Relaxed structures: Fd-3m YIr2(110) on Cc Cu2GeS3(010)

2 cells of YIr2(110) on 2 of Cu2GeS3(010), with [001] along [101]; the film is strained by −1.0% and −1.8% in the plane and +1.4% along its normal. The learned potential PET-MAD placed the film on the substrate, for up to three pairs of terminations. DFT then relaxed up to 6 Å on each side of the interface, with the rest of the substrate held and the rest of the film rigid, and the same atoms of each slab alone.

The interface (32 Cu, 16 Ge, 40 Ir, 48 S and 20 Y atoms), relaxed in r2SCAN+rVV10:
156
Lattice="-4.3048 6.0674 0 -8.4963 -6.0674 0 0 0 48" pbc="T T F"
S -10.55 -0.777 6.904
S -4.15 -0.777 6.904
S -8.415 -3.732 6.997
S -6.32 2.336 6.997
Ge -10.279 -2.809 7.585
Ge -8.184 3.259 7.585
Cu -12.375 0.239 7.691
Cu -5.974 0.239 7.691
Cu -9.631 -0.06 8.895
Cu -3.231 -0.06 8.895
Cu -7.413 -3.082 8.975
S -7.436 -0.78 9.045
S -9.548 2.242 8.952
S -3.148 2.242 8.952
Cu -5.318 2.985 8.975
S -5.34 5.287 9.045
Ge -6.319 -0.128 10.824
Ge -4.224 5.94 10.824
S -8.486 -3.848 10.871
Cu -10.644 -3.025 10.855
Cu -4.243 -3.025 10.855
S -10.6 -0.742 10.854
S -4.199 -0.742 10.854
S -6.39 2.219 10.871
S -7.449 -0.81 12.721
S -9.55 2.277 12.743
S -3.15 2.277 12.743
S -5.353 5.258 12.721
Ge -7.357 -3.15 12.776
Cu -9.601 -0.001 12.75
Cu -3.2 -0.001 12.75
Ge -5.261 2.917 12.776
S -8.473 -3.805 14.562
Cu -10.616 -3.036 14.616
S -10.626 -0.771 14.624
S -4.225 -0.771 14.624
Cu -12.768 -0.002 14.57
Cu -6.367 -0.002 14.57
S -6.377 2.263 14.562
Cu -8.52 3.032 14.616
Cu -7.448 -3.034 16.436
S -7.398 -0.757 16.443
Ge -9.51 -0.117 16.41
Ge -3.109 -0.117 16.41
Cu -5.352 3.033 16.436
S -5.302 5.311 16.443
S -9.601 2.224 16.465
S -3.2 2.224 16.465
S -8.446 -3.791 18.328
S -10.649 -0.81 18.306
S -4.248 -0.81 18.306
Cu -6.4 -0.001 18.335
Cu 0 -0.001 18.335
S -6.35 2.277 18.328
Ge -10.557 -3.15 18.361
Ge -8.462 2.917 18.361
S -9.578 2.263 20.148
S -3.177 2.263 20.148
Cu -7.415 -3.036 20.201
S -7.425 -0.771 20.209
Cu -9.568 -0.002 20.155
Cu -3.167 -0.002 20.155
Cu -5.32 3.032 20.201
S -5.329 5.297 20.209
S -8.496 -3.843 22.05
Cu -4.248 -3.034 22.021
S -10.598 -0.757 22.028
S -4.197 -0.757 22.028
Ge -12.71 -0.117 21.995
Ge -6.309 -0.117 21.995
S -6.401 2.224 22.05
Cu -2.152 3.033 22.021
S -7.495 -0.815 23.85
Cu -9.574 0.108 23.881
S -3.159 2.229 23.867
Ge -5.261 2.918 23.94
S -5.396 5.256 23.863
S -5.233 -3.715 23.957
Ge -7.375 -3.163 24.002
Cu -3.226 -0.029 23.956
Cu -10.561 -2.98 25.606
S -10.715 -0.711 25.646
Cu -6.328 -0.035 25.593
Cu -8.546 -5.978 25.677
S -6.424 2.224 25.683
S -4.209 -0.774 25.836
S -8.437 -3.713 25.865
Cu -4.292 -3.01 25.979
Cu -5.343 3.076 27.436
S -1.172 -0.717 27.531
S -7.076 -0.747 27.56
S -9.489 1.827 27.626
S -3.066 2.99 27.624
Ge -10.518 -0.527 27.871
Cu -7.083 -3.093 27.964
Ge -3.486 -0.509 27.993
Ir -4.08 -2.787 29.019
Ir -3.999 1.643 29.142
Ir -8.302 -5.845 29.16
Ir -8.553 -1.337 29.186
Y -6.635 0.824 29.767
Y -5.812 4.059 30.223
Y -11.05 -2.141 30.286
Y -9.964 1.043 30.347
Ir -8.34 -3.601 30.369
Ir -6.223 -2.103 30.511
Ir -4.07 -0.577 30.474
Ir -1.94 0.966 30.664
Ir -8.265 -5.863 31.809
Ir -4.035 -2.876 31.752
Ir -8.384 -1.285 31.798
Ir -4.203 1.734 31.759
Y -5.752 -0.502 32.98
Y -9.968 -3.565 33.084
Y -6.741 -3.56 33.056
Y -2.501 -0.574 33.086
Ir -10.495 -0.549 33.143
Ir -8.374 0.964 33.079
Ir -6.258 2.499 33.105
Ir -4.145 4.008 33.082
Ir -8.339 -5.858 34.447
Ir -4.09 -2.825 34.447
Ir -8.368 -1.31 34.447
Ir -4.12 1.724 34.447
Ir -8.349 -3.583 35.794
Y -11.025 -2.074 35.793
Ir -6.228 -2.07 35.792
Ir -4.101 -0.55 35.794
Y -9.983 0.969 35.793
Y -6.777 0.96 35.793
Ir -1.98 0.964 35.792
Y -5.735 4.003 35.793
Ir -8.336 -5.864 37.156
Ir -4.087 -2.831 37.156
Ir -8.369 -1.303 37.156
Ir -4.121 1.73 37.156
Y -9.953 -3.58 38.409
Y -6.747 -3.587 38.409
Y -2.499 -0.554 38.409
Y -5.705 -0.546 38.409
Ir -10.502 -0.549 38.472
Ir -8.376 0.966 38.473
Ir -6.253 2.485 38.472
Ir -4.128 4 38.473
Ir -8.407 -1.243 39.911
Ir -12.594 0.144 39.909
Ir -4.159 1.79 39.911
Ir -8.346 3.178 39.909
Ir -8.345 -3.585 40.923
Ir -6.223 -2.065 40.925
Ir -4.096 -0.551 40.923
Ir -1.975 0.968 40.925
Y -10.925 -2.192 41.101
Y -6.677 0.842 41.101
Y -10.066 1.101 41.103
Y -5.818 4.135 41.103

The strained slab of Fd-3m YIr2(110) alone (40 Ir and 20 Y atoms), relaxed in r2SCAN+rVV10:
60
Lattice="-4.3048 6.0674 0 -8.4963 -6.0674 0 0 0 25.6" pbc="T T F"
Ir -8.48 -1.204 6.866
Ir -12.612 0.116 6.867
Ir -4.232 1.829 6.866
Ir -8.364 3.15 6.867
Y -11.02 -2.131 7.844
Y -6.772 0.903 7.844
Y -10.072 1.043 7.848
Y -5.823 4.077 7.849
Ir -8.393 -3.578 8.041
Ir -6.27 -2.058 8.031
Ir -4.145 -0.544 8.041
Ir -2.022 0.975 8.031
Ir -8.377 -5.859 9.425
Ir -4.128 -2.826 9.425
Ir -8.413 -1.293 9.423
Ir -4.165 1.741 9.423
Y -10.001 -3.569 10.669
Y -6.788 -3.584 10.669
Ir -10.547 -0.543 10.704
Y -5.753 -0.535 10.669
Y -2.54 -0.55 10.669
Ir -8.422 0.974 10.706
Ir -6.299 2.491 10.704
Ir -4.174 4.008 10.706
Ir -8.381 -5.85 12.081
Ir -4.133 -2.816 12.081
Ir -8.411 -1.301 12.081
Ir -4.163 1.733 12.081
Ir -8.392 -3.575 13.427
Y -11.067 -2.065 13.427
Ir -6.27 -2.061 13.425
Ir -4.143 -0.541 13.427
Y -10.026 0.978 13.426
Y -6.819 0.968 13.427
Ir -2.022 0.972 13.425
Y -5.778 4.011 13.426
Ir -8.378 -5.856 14.79
Ir -4.13 -2.822 14.79
Ir -8.411 -1.295 14.79
Ir -4.163 1.739 14.79
Y -9.995 -3.571 16.042
Y -6.79 -3.579 16.043
Y -5.747 -0.537 16.042
Y -2.542 -0.545 16.043
Ir -10.544 -0.541 16.106
Ir -8.418 0.975 16.106
Ir -6.296 2.493 16.106
Ir -4.17 4.008 16.106
Ir -8.332 -5.915 17.542
Ir -4.084 -2.881 17.542
Ir -8.449 -1.235 17.545
Ir -4.201 1.799 17.545
Ir -8.387 -3.576 18.557
Ir -6.266 -2.057 18.558
Ir -4.139 -0.542 18.557
Ir -2.018 0.977 18.558
Y -10.968 -2.183 18.734
Y -6.72 0.85 18.734
Y -10.109 1.11 18.736
Y -5.861 4.144 18.736

The interface (32 Cu, 16 Ge, 40 Ir, 48 S and 20 Y atoms), relaxed in r2SCAN+rVV10:
156
Lattice="-4.3048 6.0674 0 -8.4963 -6.0674 0 0 0 48" pbc="T T F"
S -10.55 -0.777 6.587
S -4.15 -0.777 6.587
S -8.415 -3.732 6.68
S -6.32 2.336 6.68
Ge -10.279 -2.809 7.268
Ge -8.184 3.259 7.268
Cu -12.375 0.239 7.374
Cu -5.974 0.239 7.374
Cu -9.631 -0.06 8.578
Cu -3.231 -0.06 8.578
S -9.548 2.242 8.635
S -3.148 2.242 8.635
Cu -7.413 -3.082 8.658
S -7.436 -0.78 8.728
Cu -5.318 2.985 8.658
S -5.34 5.287 8.728
Cu -10.644 -3.025 10.538
Cu -4.243 -3.025 10.538
S -10.6 -0.742 10.537
S -4.199 -0.742 10.537
Ge -6.319 -0.128 10.507
Ge -4.224 5.94 10.507
S -8.486 -3.848 10.554
S -6.39 2.219 10.554
S -7.449 -0.81 12.405
Cu -9.601 -0.001 12.433
Cu -3.2 -0.001 12.433
S -9.55 2.277 12.426
S -3.15 2.277 12.426
S -5.353 5.258 12.405
Ge -7.357 -3.15 12.459
Ge -5.261 2.917 12.459
S -8.473 -3.805 14.246
S -6.377 2.263 14.246
Cu -10.616 -3.036 14.299
S -10.626 -0.771 14.307
S -4.225 -0.771 14.307
Cu -12.768 -0.002 14.253
Cu -6.367 -0.002 14.253
Cu -8.52 3.032 14.299
Cu -7.448 -3.034 16.119
S -7.398 -0.757 16.127
Ge -9.51 -0.117 16.093
Ge -3.109 -0.117 16.093
S -9.601 2.224 16.148
S -3.2 2.224 16.148
Cu -5.352 3.033 16.119
S -5.302 5.311 16.127
S -8.446 -3.791 18.011
Ge -10.557 -3.15 18.044
S -10.649 -0.81 17.99
S -4.248 -0.81 17.99
Cu -6.4 -0.001 18.018
Cu 0 -0.001 18.018
S -6.35 2.277 18.011
Ge -8.462 2.917 18.044
Cu -9.568 -0.002 19.838
Cu -3.167 -0.002 19.838
S -9.578 2.263 19.831
S -3.177 2.263 19.831
Cu -7.415 -3.036 19.884
S -7.425 -0.771 19.892
Cu -5.32 3.032 19.884
S -5.329 5.297 19.892
S -8.496 -3.843 21.733
Cu -4.248 -3.034 21.704
S -10.598 -0.757 21.712
S -4.197 -0.757 21.712
Ge -12.71 -0.117 21.678
Ge -6.309 -0.117 21.678
S -6.401 2.224 21.733
Cu -2.152 3.033 21.704
Cu -9.536 0.052 23.529
S -5.417 5.246 23.526
S -5.299 -3.773 23.574
S -7.441 -0.787 23.621
Cu -3.194 0.075 23.566
S -3.099 2.318 23.63
Ge -5.228 2.909 23.633
Ge -7.418 -3.131 23.684
S -10.774 -0.728 25.241
Cu -4.259 -3.009 25.403
S -4.238 -0.786 25.351
Cu -0.109 0.054 25.365
S -6.411 2.274 25.408
S -8.463 -3.743 25.526
Cu -10.624 -2.922 25.64
Cu -6.331 0.032 25.642
S -3.366 2.09 27.204
S -1.234 -0.584 27.262
Ge -10.531 0.071 27.284
S -8.983 1.779 27.251
S -7.066 -1.234 27.407
Ge -3.516 -0.396 27.439
Cu -5.706 3.152 27.395
Cu -6.942 -3.415 28.185
Ir -11.027 -2.117 28.248
Ir -6.883 0.955 28.388
Y -9.576 -4.534 29.217
Ir -4.853 4.773 29.479
Y -5.323 -1.322 29.594
Y -8.671 -1.229 29.598
Ir -11.268 0.344 29.552
Ir -9.111 1.878 29.554
Y -4.414 1.845 29.666
Ir -6.949 3.325 29.774
Ir -6.977 -3.54 30.958
Ir -11.32 -1.902 30.983
Ir -2.646 -0.463 30.955
Ir -7.086 1.059 31
Ir -9.149 -2.745 32.15
Y -8.61 -5.731 32.215
Ir -4.886 0.292 32.175
Y -4.336 -2.724 32.322
Ir -7.005 -1.221 32.312
Y -9.696 0.305 32.285
Ir -2.785 1.867 32.309
Y -5.432 3.339 32.313
Ir -7.007 -3.492 33.611
Ir -11.293 -1.915 33.595
Ir -2.751 -0.422 33.614
Ir -7.034 1.094 33.608
Y -9.66 -4.23 34.97
Y -8.618 -1.188 34.971
Y -5.411 -1.197 34.97
Ir -11.294 0.322 34.971
Ir -9.167 1.842 34.969
Y -4.37 1.846 34.971
Ir -7.046 3.356 34.971
Ir -4.919 4.876 34.969
Ir -7.003 -3.462 36.332
Ir -11.272 -1.96 36.286
Ir -2.755 -0.429 36.332
Ir -7.024 1.074 36.286
Y -8.604 -5.72 37.638
Y -4.356 -2.686 37.638
Y -9.683 0.312 37.635
Y -5.435 3.346 37.635
Ir -9.137 -2.705 37.676
Ir -7.022 -1.197 37.681
Ir -4.889 0.328 37.676
Ir -2.774 1.836 37.681
Ir -11.28 -1.952 38.921
Ir -7.032 1.082 38.921
Ir -7.043 -3.413 39.12
Ir -2.795 -0.379 39.12
Ir -11.291 0.323 40.183
Ir -9.177 1.835 40.181
Ir -7.043 3.357 40.183
Ir -4.928 4.869 40.181
Y -9.598 -4.317 40.421
Y -5.35 -1.283 40.421
Y -8.707 -1.067 40.486
Y -4.459 1.967 40.486
Ir -11.196 -2.082 41.481
Ir -6.947 0.952 41.481

The strained slab of Fd-3m YIr2(110) alone (40 Ir and 20 Y atoms), relaxed in r2SCAN+rVV10:
60
Lattice="-4.3048 6.0674 0 -8.4963 -6.0674 0 0 0 26.88" pbc="T T F"
Ir -11.207 -2.086 6.922
Ir -6.959 0.948 6.922
Y -8.758 -1.028 7.908
Y -4.509 2.005 7.908
Y -9.661 -4.262 8.054
Y -5.412 -1.228 8.054
Ir -11.33 0.341 8.2
Ir -9.205 1.859 8.193
Ir -7.082 3.375 8.2
Ir -4.957 4.893 8.193
Ir -7.06 -3.421 9.345
Ir -2.811 -0.387 9.345
Ir -11.323 -1.926 9.483
Ir -7.075 1.108 9.483
Ir -9.181 -2.675 10.741
Ir -7.066 -1.167 10.741
Ir -4.933 0.358 10.741
Ir -2.818 1.867 10.742
Y -8.637 -5.713 10.756
Y -4.388 -2.679 10.756
Y -9.721 0.329 10.762
Y -5.473 3.363 10.762
Ir -7.032 -3.464 12.06
Ir -11.332 -1.91 12.096
Ir -2.783 -0.43 12.06
Ir -7.084 1.124 12.095
Y -9.702 -4.206 13.444
Y -8.661 -1.163 13.445
Y -5.454 -1.172 13.444
Ir -11.337 0.347 13.445
Ir -9.21 1.867 13.443
Y -4.413 1.871 13.445
Ir -7.088 3.38 13.445
Ir -4.962 4.901 13.443
Ir -7.046 -3.438 14.806
Ir -11.315 -1.936 14.76
Ir -2.798 -0.404 14.806
Ir -7.067 1.098 14.76
Y -8.646 -5.695 16.112
Y -4.398 -2.662 16.112
Y -9.726 0.337 16.109
Y -5.478 3.37 16.109
Ir -9.18 -2.681 16.15
Ir -7.065 -1.173 16.155
Ir -4.932 0.353 16.15
Ir -2.817 1.861 16.155
Ir -11.323 -1.927 17.395
Ir -7.075 1.106 17.395
Ir -7.086 -3.388 17.594
Ir -2.837 -0.354 17.594
Ir -11.334 0.348 18.657
Ir -9.219 1.86 18.655
Ir -7.086 3.382 18.657
Ir -4.971 4.893 18.655
Y -9.641 -4.293 18.895
Y -5.393 -1.259 18.895
Y -8.75 -1.043 18.96
Y -4.502 1.991 18.96
Ir -11.238 -2.058 19.955
Ir -6.99 0.976 19.955

The interface (32 Cu, 16 Ge, 40 Ir, 48 S and 20 Y atoms), relaxed in r2SCAN+rVV10:
156
Lattice="-4.3048 6.0674 0 -8.4963 -6.0674 0 0 0 48" pbc="T T F"
S -8.415 -3.732 6.75
S -10.55 -0.777 6.657
S -4.15 -0.777 6.657
S -6.32 2.336 6.75
Ge -10.279 -2.809 7.337
Ge -8.184 3.259 7.337
Cu -12.375 0.239 7.444
Cu -5.974 0.239 7.444
Cu -9.631 -0.06 8.648
Cu -3.231 -0.06 8.648
Cu -7.413 -3.082 8.727
S -9.548 2.242 8.705
S -3.148 2.242 8.705
Cu -5.318 2.985 8.727
S -7.436 -0.78 8.798
S -5.34 5.287 8.798
S -8.486 -3.848 10.623
Cu -10.644 -3.025 10.607
Cu -4.243 -3.025 10.607
S -10.6 -0.742 10.607
S -4.199 -0.742 10.607
Ge -6.319 -0.128 10.577
S -6.39 2.219 10.623
Ge -4.224 5.94 10.577
Ge -7.357 -3.15 12.529
S -7.449 -0.81 12.474
Cu -9.601 -0.001 12.503
Cu -3.2 -0.001 12.503
S -9.55 2.277 12.495
S -3.15 2.277 12.495
Ge -5.261 2.917 12.529
S -5.353 5.258 12.474
S -8.473 -3.805 14.315
Cu -12.768 -0.002 14.323
Cu -6.367 -0.002 14.323
S -6.377 2.263 14.315
Cu -10.616 -3.036 14.368
S -10.626 -0.771 14.376
S -4.225 -0.771 14.376
Cu -8.52 3.032 14.368
Cu -7.448 -3.034 16.189
S -7.398 -0.757 16.196
Ge -9.51 -0.117 16.163
Ge -3.109 -0.117 16.163
S -9.601 2.224 16.217
S -3.2 2.224 16.217
Cu -5.352 3.033 16.189
S -5.302 5.311 16.196
S -8.446 -3.791 18.081
Ge -10.557 -3.15 18.114
S -10.649 -0.81 18.059
S -4.248 -0.81 18.059
Cu -6.4 -0.001 18.088
Cu 0 -0.001 18.088
S -6.35 2.277 18.081
Ge -8.462 2.917 18.114
Cu -9.568 -0.002 19.908
Cu -3.167 -0.002 19.908
S -9.578 2.263 19.9
S -3.177 2.263 19.9
Cu -7.415 -3.036 19.953
S -7.425 -0.771 19.961
Cu -5.32 3.032 19.953
S -5.329 5.297 19.961
Ge -12.71 -0.117 21.747
Ge -6.309 -0.117 21.747
S -8.496 -3.843 21.802
Cu -4.248 -3.034 21.773
S -10.598 -0.757 21.781
S -4.197 -0.757 21.781
S -6.401 2.224 21.802
Cu -2.152 3.033 21.773
S -7.54 -0.804 23.632
Cu -3.131 0.113 23.583
S -5.389 5.236 23.614
Ge -7.373 -3.126 23.708
Cu -9.693 0.01 23.728
S -9.571 2.263 23.659
S -3.081 2.352 23.688
Ge -5.226 2.888 23.699
S -4.328 -0.68 25.289
Cu -4.128 -2.915 25.352
S -8.47 -3.823 25.525
Cu -6.502 -0.073 25.532
S -6.36 2.246 25.483
Cu -4.377 5.97 25.499
Cu -10.588 -3.009 25.625
S -10.685 -0.741 25.623
S -1.421 -0.496 27.336
Cu -5.399 3.289 27.268
Cu -7.149 -3.277 27.356
S -7.376 -1.031 27.413
Ge -3.723 -0.09 27.351
S -3.238 2.284 27.42
Ge -10.786 0.509 27.465
S -4.326 -3.087 27.611
Ir -9.483 1.622 29.267
Y -5.59 -1.499 29.372
Y -1.348 1.412 29.393
Y -8.943 -1.316 29.502
Ir -7.265 3.058 29.453
Ir -5.162 4.608 29.527
Ir -11.551 -0.029 29.624
Y -4.718 1.694 29.615
Ir -7.257 -3.799 30.772
Ir -2.971 -0.796 30.837
Ir -7.436 0.9 30.828
Ir -3.141 3.874 30.91
Ir -9.419 -3.02 32.05
Ir -7.302 -1.467 32.02
Ir -5.213 0.053 32.041
Ir -3.021 1.537 32.077
Y -4.652 -2.964 32.157
Y -9.97 0.033 32.224
Y -0.408 0.062 32.254
Y -5.729 3.078 32.261
Ir -7.289 -3.722 33.448
Ir -3.097 -0.71 33.477
Ir -7.327 0.805 33.473
Ir -3.051 3.813 33.507
Y -8.925 -1.465 34.839
Y -5.718 -1.474 34.84
Ir -11.596 0.05 34.841
Ir -9.474 1.563 34.839
Y -4.677 1.568 34.839
Y -1.47 1.559 34.84
Ir -7.348 3.083 34.841
Ir -5.226 4.597 34.839
Ir -7.309 -3.742 36.186
Ir -3.061 -0.709 36.186
Ir -7.339 0.807 36.186
Ir -3.09 3.84 36.186
Ir -9.443 -2.985 37.573
Y -4.65 -2.98 37.571
Ir -7.318 -1.466 37.569
Y -9.994 0.041 37.573
Ir -5.194 0.049 37.573
Y -0.402 0.053 37.571
Ir -3.07 1.567 37.569
Y -5.746 3.075 37.573
Ir -7.307 -3.741 38.849
Ir -3.059 -0.707 38.849
Ir -7.337 0.806 38.847
Ir -3.089 3.839 38.847
Ir -11.595 0.053 40.203
Ir -9.467 1.563 40.218
Ir -7.346 3.086 40.203
Ir -5.219 4.596 40.218
Y -5.67 -1.543 40.416
Y -8.975 -1.396 40.414
Y -1.421 1.49 40.416
Y -4.726 1.638 40.414
Ir -7.377 -3.641 41.407
Ir -3.129 -0.608 41.407
Ir -7.254 0.704 41.403
Ir -3.006 3.738 41.403

The strained slab of Fd-3m YIr2(110) alone (40 Ir and 20 Y atoms), relaxed in r2SCAN+rVV10:
60
Lattice="-4.3048 6.0674 0 -8.4963 -6.0674 0 0 0 25.6" pbc="T T F"
Y -5.645 -1.59 6.905
Y -9.017 -1.352 6.905
Y -1.397 1.444 6.905
Y -4.769 1.682 6.905
Ir -11.607 0.046 6.962
Ir -9.484 1.563 6.952
Ir -7.359 3.08 6.962
Ir -5.236 4.597 6.952
Ir -7.327 -3.727 8.091
Ir -3.079 -0.694 8.091
Ir -7.336 0.786 8.091
Ir -3.088 3.819 8.091
Ir -9.456 -2.988 9.465
Ir -7.331 -1.471 9.465
Ir -5.207 0.046 9.465
Ir -3.083 1.563 9.465
Y -4.655 -2.99 9.552
Y -10.008 0.048 9.551
Y -0.406 0.044 9.552
Y -5.76 3.081 9.551
Ir -7.297 -3.777 10.768
Ir -3.049 -0.743 10.768
Ir -7.367 0.836 10.767
Ir -3.118 3.869 10.767
Y -8.935 -1.469 12.174
Y -5.729 -1.478 12.174
Ir -11.606 0.046 12.175
Ir -9.485 1.56 12.172
Y -4.687 1.565 12.174
Y -1.481 1.556 12.174
Ir -7.358 3.08 12.175
Ir -5.236 4.594 12.172
Ir -7.319 -3.746 13.52
Ir -3.071 -0.712 13.52
Ir -7.349 0.803 13.52
Ir -3.101 3.837 13.52
Ir -9.453 -2.988 14.907
Y -4.66 -2.984 14.906
Ir -7.329 -1.47 14.903
Y -10.004 0.038 14.907
Ir -5.205 0.046 14.907
Y -0.412 0.05 14.906
Ir -3.08 1.564 14.903
Y -5.756 3.072 14.907
Ir -7.318 -3.744 16.183
Ir -3.069 -0.71 16.183
Ir -7.347 0.802 16.181
Ir -3.099 3.836 16.181
Ir -11.605 0.049 17.537
Ir -7.357 3.083 17.537
Ir -9.478 1.559 17.552
Ir -5.229 4.593 17.552
Y -8.985 -1.399 17.748
Y -4.737 1.634 17.748
Y -5.68 -1.547 17.75
Y -1.432 1.487 17.75
Ir -7.387 -3.645 18.741
Ir -3.139 -0.611 18.741
Ir -7.264 0.701 18.737
Ir -3.016 3.734 18.737
